Relaxed structures from a DFT study of interstitial H near the interface of Al2O3 on GaN(0001)

They can include metastable forms and reference structures, such as a clean host or a free molecule. Learned potentials proposed many of the starting structures, and made any amorphous part.

A periodic cell (Al52Ga75H5N75O79, net moment 1 μB), relaxed in r2SCAN:
286
Lattice="11.4785 0 0 -0.4415 11.47 0 -0.3313 -0.3754 23.6772" pbc="T T T"
N 7.846 5.495 0.027
N 0.785 10.085 0.026
N 8.737 2.45 0.085
N 2.513 4.004 0.07
N 10.942 4.787 0.116
N 4.728 6.264 0.137
N 6.957 8.563 0.13
N 6.533 0.174 0.216
N 0.327 1.686 0.178
N 1.671 7.061 0.238
N 3.899 9.366 0.177
N 10.034 7.829 0.287
N 9.148 10.885 0.275
Ga 7.338 3.718 0.625
Ga 5.148 1.48 0.655
Ga 2.149 2.191 0.689
Ga 4.303 4.468 0.728
Ga 6.528 6.762 0.725
Ga 2.537 10.626 0.731
Ga 8.294 0.73 0.837
Ga 10.466 3.007 0.754
Ga 1.215 5.243 0.791
Ga 9.564 6.002 0.788
Ga 3.469 7.575 0.798
Ga 0.334 8.357 0.823
Ga 5.662 9.832 0.813
Ga 10.959 11.337 0.787
Ga 8.675 9.082 0.877
N 5.174 1.434 2.646
N 7.372 3.688 2.619
N 2.104 2.199 2.661
N 10.496 2.975 2.712
N 4.3 4.489 2.693
N 1.216 5.266 2.736
N 6.487 6.807 2.679
N 3.418 7.569 2.737
N 2.532 10.621 2.696
N 10.946 11.376 2.731
N 8.285 0.687 2.767
N 9.573 6.003 2.759
N 0.339 8.328 2.763
N 8.717 9.084 2.805
N 5.643 9.857 2.751
Ga 7.756 5.47 3.204
Ga 3.425 0.933 3.331
Ga 5.622 3.202 3.313
Ga 2.543 3.972 3.34
Ga 4.734 6.276 3.336
Ga 6.503 0.186 3.356
Ga 0.349 1.698 3.352
Ga 8.723 2.48 3.351
Ga 10.93 4.75 3.37
Ga 1.663 7.047 3.384
Ga 10.048 7.794 3.376
Ga 6.946 8.568 3.388
Ga 3.862 9.359 3.36
Ga 0.79 10.116 3.388
Ga 9.176 10.881 3.393
N 7.598 5.472 5.175
H 8.497 5.94 5.238
N 6.526 0.184 5.309
N 3.432 0.937 5.293
N 0.352 1.694 5.314
N 8.757 2.474 5.314
N 5.65 3.214 5.279
N 2.57 3.962 5.303
N 11.002 4.729 5.341
N 4.712 6.293 5.295
N 1.657 7.045 5.34
N 10.089 7.824 5.346
N 6.969 8.584 5.337
N 3.871 9.36 5.315
N 0.799 10.13 5.335
N 9.19 10.872 5.344
Ga 5.189 1.443 5.945
Ga 4.332 4.491 5.922
Ga -0.086 -0.079 5.996
Ga 8.296 0.677 5.959
Ga 2.112 2.191 5.975
Ga 10.52 2.95 5.995
Ga 7.403 3.689 5.952
Ga 1.316 5.24 5.993
Ga 6.437 6.837 5.953
Ga 3.42 7.58 5.954
Ga 0.397 8.376 5.996
Ga 8.741 9.093 5.991
Ga 5.637 9.879 5.955
Ga 2.562 10.641 5.974
Ga 10.074 6.128 6.178
N 8.303 0.675 7.913
N 5.188 1.455 7.893
N 2.108 2.2 7.937
N 7.435 3.748 7.891
N 4.329 4.512 7.867
N 6.551 6.816 7.885
N 3.435 7.577 7.903
N 0.361 8.319 7.949
N 8.776 9.092 7.936
N 5.643 9.883 7.903
N 2.546 10.633 7.923
N -0.064 -0.095 7.953
N 10.533 2.952 7.953
N 1.236 5.259 7.966
N 9.66 6.031 7.996
Ga 5.649 3.236 8.507
Ga 4.774 6.3 8.496
Ga 6.986 8.622 8.525
Ga 3.875 9.367 8.545
Ga 6.522 0.206 8.557
Ga 3.437 0.935 8.589
Ga 0.366 1.665 8.643
Ga 8.751 2.452 8.552
Ga 2.592 3.972 8.556
Ga 10.949 4.716 8.646
Ga 7.849 5.532 8.553
Ga 1.691 7.058 8.595
Ga 10.087 7.833 8.648
Ga 0.808 10.095 8.627
Ga 9.203 10.889 8.588
N 5.65 3.259 10.43
N 4.795 6.324 10.415
N 6.499 0.252 10.504
N 3.414 0.929 10.544
N 8.753 2.455 10.487
N 2.619 3.974 10.516
N 7.833 5.54 10.514
N 7.001 8.669 10.454
N 3.865 9.379 10.485
N 9.228 10.891 10.534
N 0.361 1.635 10.639
N 10.897 4.738 10.596
N 1.709 7.032 10.576
N 10.086 7.766 10.579
N 0.816 10.023 10.589
Ga 1.25 5.218 11.03
Ga 7.408 3.726 11.056
Ga 4.395 4.56 11.076
Ga 6.525 6.872 11.075
Ga 3.504 7.591 11.095
Ga 8.778 9.121 11.115
Ga 5.643 9.926 11.064
Ga 8.288 0.672 11.184
Ga 5.162 1.526 11.172
Ga 2.138 2.213 11.219
Ga 10.488 2.918 11.166
Ga 2.553 10.618 11.215
Ga 9.549 6.023 11.293
Ga 0.361 8.246 11.282
Ga -0.498 11.273 11.309
H 8.313 0.619 12.717
O 6.594 7.387 12.839
O 4.806 1.947 12.943
O 7.326 3.38 12.88
O 4.785 4.787 12.918
O 1.122 5.032 12.857
O 3.889 7.509 12.896
O 9.076 8.974 12.941
O 5.35 9.995 12.881
O 1.84 2.458 13.058
O 10.4 2.999 13.099
O 9.034 6.134 13.145
O -0.241 10.71 13.103
O 2.567 10.844 13.101
O 0.233 7.861 13.187
Al 5.61 3.319 13.745
Al 8.147 7.677 13.674
Al 0.512 3.595 13.803
Al 5.304 8.38 13.811
Al 8.729 2.906 13.894
Al 4.031 6.066 13.925
Al 4.18 10.888 13.936
Al 0.844 6.383 13.955
Al 10.575 9.21 14.084
Al 1.138 11.155 14.312
Al 2.84 2.415 14.543
O 8.648 1.333 14.757
O -0.291 5.235 14.831
O 2.434 6.205 14.772
Al 9.34 5.737 14.922
O 6.967 8.623 14.861
O 5.526 0.475 15.011
O 4.118 3.613 14.996
O 4.255 9.419 14.973
O 5.089 6.857 15.066
O 9.649 7.627 15.11
O 0.411 0.799 15.169
O 3.031 0.76 15.233
O 6.648 2.983 15.229
O 8.977 4.017 15.195
O 0.717 9.645 15.242
O 9.443 10.248 15.23
Al 10.141 0.505 15.37
O 1.357 3.16 15.375
Al 7.016 1.178 15.592
O 7.53 5.944 15.659
Al 7.958 9.645 15.951
Al 6.502 7.32 16.132
Al 7.458 4.224 16.295
Al 4.49 0.845 16.499
Al 2.42 6.497 16.518
Al 0.619 1.975 16.637
Al -0.161 5.061 16.633
O 7.243 11.098 16.56
Al 4.344 3.97 16.727
Al 4.069 9.161 16.662
O 10.322 1.431 16.85
O 0.746 6.489 16.907
O 2.583 8.222 16.851
Al 0.979 9.116 16.895
O 9.729 5.828 16.964
Al 9.62 7.613 17.023
O 7.969 8.275 17.089
O 6.137 1.448 17.206
O 3.805 2.376 17.275
O 5.919 4.531 17.372
O 3.23 5.22 17.42
O 5.324 8.058 17.351
O 10.771 8.902 17.436
O -0.033 3.549 17.511
O 3.97 10.757 17.456
O 8.497 3.823 17.777
Al 9.559 2.465 18.025
Al 7.137 0.378 18.079
O 1.505 1.397 18.118
O 1.555 9.864 18.477
Al 9.054 5.365 18.695
O 8.484 1.197 18.758
Al 3.279 2.322 18.96
O 9.693 7.23 19.005
Al 5.065 7.681 19.064
Al 10.262 9.304 19.116
Al 1.524 -0.018 19.208
Al 5.883 4.642 19.201
O 5.897 10.801 19.248
O 2.117 3.682 19.337
O 8.673 10.127 19.338
O -0.637 11.021 19.303
Al 0.297 3.472 19.388
Al 2.917 5.321 19.368
O 4.638 6.017 19.429
O 3.741 8.818 19.421
Al 4.083 10.658 19.355
O 10.556 2.197 19.506
O 10.699 4.965 19.451
O 1.668 6.647 19.456
O 3.386 0.607 19.595
Al 1.939 8.45 19.648
Al 9.854 0.5 19.669
O 4.79 3.276 19.66
O 7.527 5.217 19.699
Al -0.199 6.671 19.814
O 6.497 8.097 19.927
Al 7.106 9.692 19.853
O 0.11 8.508 20.077
O 1.57 -0.279 21.132
O 6.724 2.092 21.323
O 0.524 3.623 21.307
O 3.028 5.133 21.289
O 3.971 10.627 21.318
O 9.316 0.626 21.401
O 3.385 2.286 21.537
Al 5.225 2.937 21.536
O 5.797 4.772 21.513
O 2.035 8.653 21.467
O 8.953 3.859 21.568
Al 7.594 5.133 21.635
O 10.78 6.322 21.556
O 7.233 9.764 21.622
Al 3.154 0.459 21.668
O 8.014 6.921 21.719
O 4.824 7.647 21.728
O 10.014 9.261 21.73
Al 0.467 9.59 21.756
Al 8.342 2.13 21.874
Al 2.221 3.642 21.86
Al 10.597 4.522 21.908
Al 6.626 8.075 21.872
Al 4.465 5.899 21.952
Al 3.66 9.008 22.001
Al 9.62 7.527 22.136
Al 8.756 10.478 22.134
H -0.026 1.289 22.833
H 6.239 -0.232 22.872
H 1.333 6.712 22.895
N 3.082 0.509 23.638
N 5.241 2.86 23.618

A periodic cell (Al52Ga75H5N75O79, net moment 1 μB), relaxed in r2SCAN:
286
Lattice="11.4785 0 0 -0.4415 11.47 0 -0.3313 -0.3754 23.6772" pbc="T T T"
N 7.858 5.492 0.033
N 0.792 10.084 0.025
N 8.743 2.448 0.088
N 2.523 4.002 0.071
N 10.955 4.782 0.106
N 6.961 8.554 0.14
N 6.538 0.17 0.219
N 0.335 1.682 0.175
N 4.742 6.262 0.15
N 1.682 7.059 0.24
N 3.905 9.363 0.181
N 10.044 7.831 0.281
N 9.154 10.882 0.275
Ga 7.348 3.717 0.626
Ga 5.154 1.478 0.658
Ga 2.156 2.189 0.691
Ga 10.476 3.004 0.749
Ga 4.308 4.466 0.734
Ga 6.543 6.753 0.743
Ga 2.542 10.624 0.734
Ga 8.3 0.725 0.837
Ga 1.224 5.24 0.789
Ga 9.585 6.001 0.775
Ga 3.478 7.572 0.806
Ga 0.343 8.356 0.822
Ga 5.667 9.827 0.817
Ga 10.966 11.333 0.787
Ga 8.682 9.079 0.878
N 7.385 3.684 2.638
N 5.181 1.435 2.651
N 2.111 2.199 2.662
N 10.504 2.969 2.705
N 4.305 4.489 2.7
N 1.226 5.262 2.734
N 9.609 6.004 2.737
N 6.522 6.78 2.714
N 3.434 7.562 2.745
N 2.537 10.62 2.699
N 10.952 11.37 2.73
N 8.289 0.682 2.767
N 0.351 8.327 2.76
N 8.72 9.081 2.805
N 5.647 9.852 2.755
Ga 7.822 5.445 3.199
Ga 3.428 0.932 3.333
Ga 0.356 1.692 3.35
Ga 8.737 2.469 3.348
Ga 5.625 3.205 3.311
Ga 2.546 3.972 3.349
Ga 4.752 6.27 3.346
Ga 6.507 0.184 3.358
Ga 10.946 4.741 3.374
Ga 1.671 7.042 3.387
Ga 10.064 7.798 3.378
Ga 6.948 8.568 3.395
Ga 3.865 9.357 3.365
Ga 0.795 10.111 3.395
Ga 9.181 10.877 3.391
H 8.158 6.582 4.905
N 6.523 0.193 5.309
N 3.432 0.942 5.296
N 0.351 1.687 5.311
N 8.75 2.492 5.311
N 5.659 3.251 5.278
N 2.549 3.976 5.311
N 10.971 4.731 5.335
N 7.88 5.656 5.263
N 4.728 6.291 5.306
N 1.655 7.042 5.337
N 10.058 7.793 5.344
N 6.96 8.581 5.349
N 3.867 9.36 5.319
N 0.787 10.108 5.341
N 9.185 10.879 5.342
Ga 5.187 1.452 5.947
Ga 4.307 4.5 5.933
Ga -0.085 -0.085 5.995
Ga 8.293 0.68 5.962
Ga 2.107 2.198 5.975
Ga 10.528 2.952 5.987
Ga 7.401 3.681 5.962
Ga 1.254 5.255 5.993
Ga 6.411 6.85 6.022
Ga 3.408 7.582 5.957
Ga 0.35 8.332 5.991
Ga 8.745 9.096 5.989
Ga 5.63 9.886 5.96
Ga 2.547 10.636 5.975
Ga 9.754 6.012 6.054
N 8.295 0.682 7.913
N 5.181 1.465 7.892
N 2.099 2.203 7.936
N 10.525 2.956 7.945
N 7.423 3.768 7.881
N 4.314 4.519 7.874
N 6.529 6.824 7.927
N 3.424 7.581 7.905
N 0.348 8.318 7.944
N 8.765 9.095 7.934
N 5.633 9.892 7.907
N 2.536 10.636 7.924
N -0.073 -0.092 7.951
N 1.222 5.263 7.964
N 9.623 6.023 7.957
Ga 8.747 2.46 8.547
Ga 5.634 3.246 8.51
Ga 4.749 6.304 8.517
Ga 6.978 8.637 8.537
Ga 3.864 9.371 8.548
Ga 6.514 0.214 8.56
Ga 3.427 0.938 8.588
Ga 0.356 1.669 8.639
Ga 2.573 3.977 8.554
Ga 10.924 4.739 8.613
Ga 7.846 5.544 8.575
Ga 1.675 7.061 8.588
Ga 10.074 7.807 8.613
Ga 0.795 10.091 8.62
Ga 9.197 10.89 8.587
N 5.64 3.264 10.432
N 4.779 6.326 10.43
N 6.49 0.257 10.506
N 3.405 0.932 10.543
N 8.742 2.462 10.48
N 2.606 3.977 10.514
N 7.818 5.542 10.528
N 6.99 8.674 10.462
N 3.856 9.382 10.487
N 9.218 10.894 10.532
N 0.349 1.638 10.635
N 10.882 4.745 10.576
N 1.698 7.035 10.572
N 10.072 7.762 10.558
N 0.805 10.025 10.584
Ga 1.233 5.22 11.018
Ga 7.397 3.728 11.061
Ga 4.38 4.56 11.083
Ga 6.511 6.877 11.082
Ga 3.487 7.597 11.101
Ga 8.775 9.12 11.107
Ga 5.633 9.932 11.069
Ga 8.281 0.677 11.181
Ga 5.15 1.529 11.173
Ga 2.127 2.216 11.214
Ga 10.479 2.928 11.155
Ga 2.541 10.62 11.213
Ga 9.54 6.026 11.29
Ga 0.344 8.246 11.269
Ga -0.507 11.276 11.306
H 8.311 0.631 12.714
O 1.111 5.033 12.848
O 6.584 7.39 12.845
O 4.795 1.95 12.946
O 7.319 3.378 12.883
O 4.779 4.788 12.923
O 3.88 7.515 12.901
O 9.073 8.972 12.935
O 5.342 10.001 12.885
O 1.835 2.458 13.055
O 10.395 3.004 13.092
O 9.028 6.136 13.144
O -0.248 10.712 13.101
O 2.56 10.846 13.098
O 0.225 7.861 13.178
Al 5.605 3.319 13.749
Al 8.142 7.679 13.672
Al 0.508 3.595 13.798
Al 5.297 8.386 13.814
Al 8.728 2.905 13.892
Al 4.026 6.071 13.927
Al 0.839 6.384 13.946
Al 4.17 10.896 13.94
Al 10.571 9.208 14.078
Al 1.133 11.152 14.308
Al 2.84 2.412 14.537
O 8.649 1.334 14.757
O -0.293 5.238 14.829
O 2.426 6.204 14.771
Al 9.337 5.739 14.919
O 6.965 8.625 14.863
O 5.527 0.477 15.013
O 4.116 3.61 14.998
O 4.249 9.424 14.977
O 5.082 6.861 15.07
O 9.647 7.627 15.11
O 0.411 0.797 15.169
O 3.034 0.757 15.23
O 6.646 2.983 15.232
O 8.976 4.018 15.192
O 0.715 9.642 15.239
O 9.442 10.247 15.228
Al 10.14 0.504 15.369
O 1.354 3.158 15.371
Al 7.017 1.178 15.594
O 7.528 5.944 15.658
Al 7.958 9.644 15.952
Al 6.5 7.321 16.132
Al 7.459 4.224 16.294
Al 4.492 0.846 16.501
Al 2.417 6.494 16.517
Al 0.619 1.973 16.635
Al -0.163 5.058 16.631
O 7.246 11.098 16.562
Al 4.344 3.969 16.727
Al 4.067 9.161 16.665
O 10.323 1.429 16.85
O 0.745 6.482 16.917
O 2.58 8.22 16.851
Al 0.979 9.118 16.894
O 9.728 5.827 16.965
Al 9.621 7.613 17.022
O 7.97 8.274 17.091
O 6.139 1.446 17.21
O 3.808 2.375 17.278
O 5.92 4.53 17.371
O 3.233 5.22 17.419
O 5.326 8.059 17.352
O 10.772 8.902 17.437
O -0.033 3.547 17.51
O 3.972 10.757 17.459
O 8.499 3.821 17.777
Al 9.561 2.463 18.026
Al 7.14 0.376 18.081
O 1.504 1.397 18.119
O 1.558 9.865 18.476
Al 9.058 5.363 18.695
O 8.487 1.196 18.761
Al 3.289 2.323 18.964
O 9.697 7.227 19.006
Al 5.068 7.68 19.065
Al 10.265 9.302 19.118
Al 1.526 -0.017 19.208
Al 5.888 4.642 19.198
O 2.125 3.681 19.338
O 8.675 10.125 19.343
O 5.901 10.799 19.251
O -0.634 11.019 19.305
Al 0.304 3.467 19.385
Al 2.923 5.321 19.369
O 4.644 6.015 19.428
O 3.745 8.816 19.422
Al 4.086 10.657 19.356
O 10.559 2.195 19.506
O 10.702 4.96 19.455
O 1.675 6.646 19.46
O 3.39 0.607 19.597
Al 1.943 8.45 19.647
Al 9.857 0.499 19.67
O 4.799 3.275 19.664
O 7.531 5.215 19.7
Al -0.193 6.669 19.811
O 6.5 8.094 19.932
Al 7.109 9.689 19.858
O 0.115 8.506 20.075
O 1.575 -0.279 21.133
O 6.728 2.089 21.329
O 0.533 3.618 21.304
O 3.038 5.132 21.294
O 3.976 10.625 21.32
O 9.319 0.624 21.403
O 3.395 2.285 21.54
Al 5.231 2.937 21.538
O 5.803 4.771 21.521
O 2.039 8.652 21.467
O 8.958 3.857 21.569
Al 7.6 5.131 21.635
O 10.787 6.321 21.553
O 7.237 9.759 21.628
Al 3.16 0.458 21.669
O 8.019 6.918 21.721
O 4.828 7.644 21.735
O 10.02 9.261 21.726
Al 0.473 9.59 21.756
Al 8.347 2.128 21.876
Al 2.229 3.64 21.861
Al 10.605 4.519 21.898
Al 6.63 8.069 21.878
Al 4.472 5.897 21.963
Al 3.664 9.006 22.004
Al 9.628 7.526 22.131
Al 8.761 10.476 22.134
H -0.014 1.283 22.831
H 6.242 -0.237 22.875
H 1.347 6.711 22.897
N 3.089 0.507 23.64
N 5.25 2.859 23.627

A periodic cell (Al52Ga75H5N75O79, charge -1), relaxed in r2SCAN:
286
Lattice="11.4785 0 0 -0.4415 11.47 0 -0.3313 -0.3754 23.6772" pbc="T T T"
N 7.865 5.498 0.019
N 0.795 10.099 0.022
N 8.748 2.457 0.101
N 2.527 4.009 0.084
N 10.96 4.786 0.117
N 6.964 8.56 0.133
N 6.544 0.185 0.216
N 0.338 1.692 0.195
N 4.751 6.268 0.156
N 1.695 7.06 0.239
N 3.903 9.368 0.178
N 10.054 7.837 0.273
N 9.159 10.893 0.272
Ga 5.161 1.49 0.673
Ga 2.158 2.198 0.712
Ga 7.358 3.735 0.664
Ga 2.546 10.632 0.743
Ga 10.476 3.015 0.779
Ga 4.315 4.476 0.758
Ga 1.224 5.247 0.813
Ga 9.581 6.007 0.793
Ga 6.559 6.753 0.761
Ga 3.489 7.575 0.822
Ga 0.356 8.361 0.814
Ga 5.669 9.84 0.81
Ga 10.965 11.34 0.805
Ga 8.306 0.733 0.854
Ga 8.689 9.086 0.873
N 7.393 3.712 2.644
N 5.182 1.45 2.656
N 2.11 2.21 2.677
N 10.501 2.982 2.725
N 4.309 4.501 2.715
N 1.224 5.27 2.748
N 9.615 6.019 2.727
N 6.536 6.79 2.705
N 0.381 8.341 2.735
N 5.639 9.873 2.732
N 2.541 10.633 2.701
N 10.949 11.377 2.742
N 8.292 0.686 2.775
N 3.451 7.566 2.753
N 8.726 9.089 2.783
Ga 3.432 0.944 3.345
Ga 5.641 3.221 3.333
Ga 7.84 5.486 3.333
Ga 6.507 0.191 3.366
Ga 0.347 1.702 3.369
Ga 8.726 2.481 3.375
Ga 2.549 3.987 3.37
Ga 10.931 4.766 3.414
Ga 4.785 6.283 3.382
Ga 1.684 7.051 3.397
Ga 10.082 7.81 3.359
Ga 6.948 8.581 3.378
Ga 3.871 9.365 3.37
Ga 0.798 10.117 3.401
Ga 9.175 10.866 3.423
N 7.832 5.433 5.242
N 6.509 0.201 5.313
N 3.419 0.945 5.302
N 0.338 1.695 5.324
N 8.743 2.443 5.327
N 5.629 3.22 5.29
N 2.539 3.993 5.326
N 4.804 6.302 5.328
N 1.696 7.042 5.341
N 10.16 7.831 5.264
N 6.904 8.646 5.281
N 3.85 9.368 5.319
N 0.793 10.125 5.342
N 10.916 4.776 5.361
N 9.174 10.835 5.364
Ga 5.179 1.456 5.949
Ga 7.403 3.713 5.938
Ga 4.325 4.521 5.926
Ga 5.619 9.887 5.944
Ga 11.37 -0.095 5.992
Ga 8.296 0.652 5.963
Ga 2.097 2.208 5.972
Ga 10.5 2.983 5.98
Ga 1.206 5.27 5.987
Ga 9.527 6.114 5.997
Ga 6.651 6.828 5.984
Ga 3.465 7.563 5.951
Ga 0.377 8.329 5.97
Ga 8.723 8.964 6.006
Ga 2.541 10.639 5.974
H 8.31 7.303 6.611
N 8.289 0.679 7.921
N 5.173 1.454 7.899
N 2.097 2.199 7.936
N 10.521 2.944 7.948
N 7.413 3.745 7.898
N 4.309 4.506 7.875
N 3.416 7.577 7.906
N 0.343 8.313 7.935
N 5.631 9.883 7.902
N 2.533 10.631 7.927
N -0.071 -0.092 7.953
N 1.225 5.256 7.966
N 9.642 5.988 7.974
N 6.492 6.804 7.951
N 8.776 9.136 7.982
Ga 8.734 2.46 8.538
Ga 5.637 3.239 8.503
Ga 2.573 3.976 8.538
Ga 4.744 6.296 8.503
Ga 6.983 8.612 8.515
Ga 3.865 9.363 8.535
Ga 6.511 0.202 8.551
Ga 3.423 0.932 8.58
Ga 0.351 1.666 8.623
Ga 10.921 4.732 8.594
Ga 7.845 5.541 8.556
Ga 1.669 7.058 8.569
Ga 10.055 7.786 8.584
Ga 0.786 10.081 8.606
Ga 9.195 10.902 8.594
N 5.629 3.257 10.437
N 4.762 6.319 10.432
N 6.482 0.253 10.504
N 3.398 0.928 10.541
N 8.737 2.458 10.485
N 2.599 3.973 10.507
N 7.81 5.536 10.531
N 6.983 8.671 10.458
N 3.85 9.377 10.483
N 0.347 1.635 10.629
N 10.883 4.736 10.579
N 1.691 7.031 10.564
N 10.068 7.758 10.551
N 0.799 10.022 10.579
N 9.215 10.905 10.55
Ga 1.227 5.216 11.007
Ga 10.474 2.924 11.143
Ga 7.391 3.726 11.051
Ga 4.371 4.557 11.074
Ga 6.502 6.872 11.061
Ga 3.479 7.591 11.09
Ga 8.771 9.118 11.084
Ga 5.63 9.926 11.057
Ga 8.271 0.678 11.184
Ga 5.144 1.524 11.168
Ga 2.121 2.214 11.198
Ga 0.335 8.24 11.249
Ga 2.536 10.614 11.201
Ga 9.535 6.02 11.267
Ga -0.511 11.275 11.299
H 8.273 0.639 12.72
O 1.119 5.03 12.845
O 6.57 7.384 12.836
O 7.314 3.377 12.881
O 4.764 4.78 12.925
O 3.867 7.518 12.899
O 9.068 8.969 12.924
O 5.334 10.002 12.879
O 4.786 1.94 12.951
O 1.837 2.452 13.044
O 10.398 2.999 13.09
O 9.028 6.138 13.138
O -0.249 10.708 13.098
O 2.556 10.844 13.093
O 0.225 7.859 13.17
Al 8.131 7.676 13.649
Al 5.603 3.315 13.744
Al 0.515 3.589 13.786
Al 5.289 8.387 13.802
Al 8.729 2.907 13.883
Al 4.021 6.074 13.919
Al 0.839 6.383 13.935
Al 4.167 10.901 13.934
Al 10.565 9.201 14.064
Al 1.131 11.144 14.298
Al 2.85 2.405 14.519
O 8.651 1.338 14.757
O -0.292 5.244 14.827
O 2.422 6.206 14.77
Al 9.337 5.744 14.909
O 6.963 8.624 14.852
O 5.532 0.473 15.014
O 4.119 3.599 15.002
O 4.246 9.426 14.973
O 5.077 6.861 15.066
O 9.652 7.63 15.107
O 0.415 0.793 15.162
O 3.041 0.755 15.226
O 6.646 2.982 15.233
O 8.975 4.023 15.184
O 0.718 9.639 15.237
O 9.442 10.248 15.217
Al 10.144 0.504 15.361
O 1.361 3.152 15.359
Al 7.02 1.18 15.591
O 7.524 5.945 15.656
Al 7.959 9.643 15.94
Al 6.498 7.322 16.123
Al 7.461 4.225 16.291
Al 4.494 0.846 16.501
Al 2.415 6.493 16.517
Al 0.626 1.972 16.626
Al -0.167 5.061 16.628
O 7.25 11.095 16.556
Al 4.347 3.966 16.729
Al 4.066 9.162 16.661
O 10.327 1.43 16.841
O 0.746 6.479 16.927
O 2.579 8.221 16.851
Al 0.979 9.124 16.893
O 9.726 5.831 16.959
Al 9.622 7.617 17.017
O 7.97 8.276 17.082
O 6.144 1.443 17.209
O 3.815 2.374 17.289
O 5.326 8.061 17.348
O 5.924 4.527 17.375
O 3.236 5.221 17.415
O 10.772 8.907 17.436
O -0.027 3.546 17.5
O 3.974 10.757 17.458
O 8.506 3.821 17.772
Al 9.57 2.465 18.02
Al 7.148 0.373 18.077
O 1.499 1.389 18.107
O 1.559 9.868 18.476
Al 9.061 5.365 18.693
O 8.494 1.198 18.753
Al 3.313 2.332 18.982
O 9.697 7.231 19.002
Al 5.069 7.683 19.063
Al 10.265 9.303 19.12
Al 1.528 -0.012 19.207
Al 5.895 4.645 19.207
O 5.904 10.803 19.25
O 2.133 3.682 19.331
O 8.674 10.129 19.334
O -0.633 11.02 19.313
Al 0.312 3.473 19.381
O 10.713 4.966 19.433
Al 2.929 5.323 19.372
O 4.648 6.017 19.42
O 3.746 8.82 19.418
Al 4.088 10.661 19.358
O 10.567 2.199 19.501
O 1.682 6.648 19.463
O 3.394 0.612 19.595
Al 1.943 8.453 19.647
Al 9.86 0.506 19.672
O 4.81 3.277 19.673
O 7.54 5.214 19.701
Al -0.19 6.669 19.807
O 6.5 8.099 19.928
Al 7.111 9.692 19.858
O 0.118 8.504 20.07
O 1.579 -0.269 21.133
O 6.736 2.097 21.336
O 0.541 3.63 21.303
O 3.046 5.133 21.297
O 3.974 10.628 21.32
O 9.321 0.632 21.402
O 3.397 2.292 21.541
O 5.808 4.78 21.517
O 10.786 6.318 21.545
O 2.038 8.662 21.463
Al 5.242 2.946 21.563
O 8.97 3.86 21.569
O 7.243 9.764 21.625
Al 3.162 0.464 21.682
Al 7.607 5.135 21.652
O 8.024 6.927 21.712
O 4.827 7.648 21.729
O 10.024 9.268 21.717
Al 0.475 9.603 21.762
Al 8.352 2.137 21.895
Al 2.234 3.647 21.88
Al 10.613 4.521 21.92
Al 6.633 8.074 21.883
Al 4.477 5.901 21.977
Al 3.663 9.009 22.008
Al 9.632 7.529 22.13
Al 8.764 10.483 22.137
H 6.252 -0.208 22.872
H -0.015 1.296 22.851
H 1.369 6.698 22.896
N 3.093 0.518 23.647
N 5.257 2.872 23.635
